Relaxed crystal structures

Mn7As3 (C2), relaxed in r2SCAN+rVV10:
{"group": "C2", "cell": {"a": 8.167, "b": 11.35, "c": 7.246, "beta": 102.02}, "sites": [["Mn", "2a", 0, 0, 0], ["Mn", "2a", 0, 0.4906, 0], ["Mn", "4c", 0.0112, 0.2619, 0.8239], ["Mn", "4c", 0.0942, 0.754, 0.2045], ["Mn", "4c", 0.1295, 0.0747, 0.3914], ["Mn", "4c", 0.134, 0.4424, 0.3928], ["Mn", "4c", 0.2186, 0.8634, 0.903], ["Mn", "4c", 0.2236, 0.6403, 0.905], ["As", "4c", 0.1808, 0.0748, 0.7552], ["As", "4c", 0.1874, 0.4354, 0.7528], ["As", "4c", 0.1938, 0.7535, 0.604]]}

Mn7As3 (Cmcm), relaxed in r2SCAN+rVV10:
{"group": "Cmcm", "cell": {"a": 3.782, "b": 41.638, "c": 3.786}, "sites": [["Mn", "4c", 0, 0.0218, 0.25], ["Mn", "4c", 0, 0.4782, 0.25], ["Mn", "4c", 0, 0.573, 0.25], ["Mn", "4c", 0, 0.8758, 0.25], ["Mn", "4c", 0, 0.1745, 0.25], ["Mn", "4c", 0, 0.3256, 0.25], ["Mn", "4c", 0, 0.7234, 0.25], ["As", "4c", 0, 0.9365, 0.25], ["As", "4c", 0, 0.6333, 0.25], ["As", "4c", 0, 0.7846, 0.25]]}

Mn7As3 (P63mc), relaxed in r2SCAN+rVV10:
{"group": "P6_3mc", "cell": {"a": 8.085, "c": 5.629}, "sites": [["Mn", "2b", "1/3", "2/3", 0.06], ["Mn", "6c", 0.1338, 0.8662, 0.1693], ["Mn", "6c", 0.5403, 0.4597, -0.0667], ["As", "6c", 0.8067, 0.1933, 0.2532]]}

Mn7As3 (P4), relaxed in r2SCAN+rVV10:
{"group": "P4", "cell": {"a": 8.5, "c": 6.295}, "sites": [["Mn", "1a", 0, 0, 0.27], ["As", "4d", 0.4017, 0.8004, 0.2351], ["Mn", "1a", 0, 0, 0.6664], ["Mn", "4d", 0.4014, 0.8012, 0.641], ["As", "1b", 0.5, 0.5, 0.6976], ["As", "4d", 0.2974, 0.0994, 0.6967], ["Mn", "1b", 0.5, 0.5, 0.2916], ["Mn", "4d", 0.2989, 0.1006, 0.2922], ["Mn", "2c", 0, 0.5, -0.0336], ["Mn", "4d", 0.1972, 0.902, -0.0251], ["Mn", "4d", 0.3988, 0.2999, -0.0342]]}

Mn7As3 (I4/mmm), relaxed in r2SCAN+rVV10:
{"group": "I4/mmm", "cell": {"a": 3.776, "c": 20.303}, "sites": [["As", "2a", 0, 0, 0], ["Mn", "2b", 0, 0, 0.5], ["Mn", "8g", 0, 0.5, 0.0934], ["Mn", "4e", 0, 0, 0.1965], ["As", "4e", 0, 0, 0.3215]]}

Mn7As3 (P4/nmm), relaxed in r2SCAN+rVV10:
{"group": "P4/nmm", "origin": 2, "cell": {"a": 3.794, "c": 41.555}, "sites": [["Mn", "2c", 0.25, 0.25, 0.0006], ["Mn", "4f", 0.75, 0.25, 0.0451], ["Mn", "4f", 0.75, 0.25, 0.1975], ["Mn", "4f", 0.75, 0.25, 0.3488], ["Mn", "2b", 0.75, 0.25, 0.5], ["Mn", "2c", 0.25, 0.25, 0.9045], ["Mn", "2c", 0.25, 0.25, 0.753], ["Mn", "2c", 0.25, 0.25, 0.6019], ["Mn", "2c", 0.25, 0.25, 0.1481], ["Mn", "2c", 0.25, 0.25, 0.2996], ["Mn", "2c", 0.25, 0.25, 0.4507], ["As", "2c", 0.25, 0.25, 0.0868], ["As", "2c", 0.25, 0.25, 0.2383], ["As", "2c", 0.25, 0.25, 0.3895], ["As", "2c", 0.25, 0.25, 0.8431], ["As", "2c", 0.25, 0.25, 0.6918], ["As", "2c", 0.25, 0.25, 0.5406]]}

Mn7As3 (C2/m), relaxed in r2SCAN+rVV10:
{"group": "C2/m", "cell": {"a": 8.875, "b": 3.736, "c": 8.963, "beta": 98.17}, "sites": [["Mn", "2a", 0, 0, 0], ["Mn", "4i", 0.0717, 0, 0.314], ["Mn", "4i", 0.2072, 0, 0.5953], ["Mn", "4i", 0.3539, 0, 0.1764], ["As", "2d", 0, 0.5, 0.5], ["As", "4i", 0.3466, 0, 0.8584]]}

Mn7Ge3 (I4/mmm), relaxed in r2SCAN+rVV10:
{"group": "I4/mmm", "cell": {"a": 3.73, "c": 19.73}, "sites": [["Ge", "2a", 0, 0, 0], ["Mn", "2b", 0, 0, 0.5], ["Mn", "8g", 0, 0.5, 0.0917], ["Mn", "4e", 0, 0, 0.1965], ["Ge", "4e", 0, 0, 0.3239]]}

Mn7Ge3 (Cmcm), relaxed in r2SCAN+rVV10:
{"group": "Cmcm", "cell": {"a": 3.694, "b": 42.162, "c": 3.704}, "sites": [["Mn", "4c", 0, 0.0223, 0.25], ["Mn", "4c", 0, 0.4788, 0.25], ["Mn", "4c", 0, 0.5736, 0.25], ["Mn", "4c", 0, 0.8777, 0.25], ["Mn", "4c", 0, 0.1742, 0.25], ["Mn", "4c", 0, 0.3259, 0.25], ["Mn", "4c", 0, 0.7257, 0.25], ["Ge", "4c", 0, 0.9376, 0.25], ["Ge", "4c", 0, 0.6342, 0.25], ["Ge", "4c", 0, 0.7859, 0.25]]}
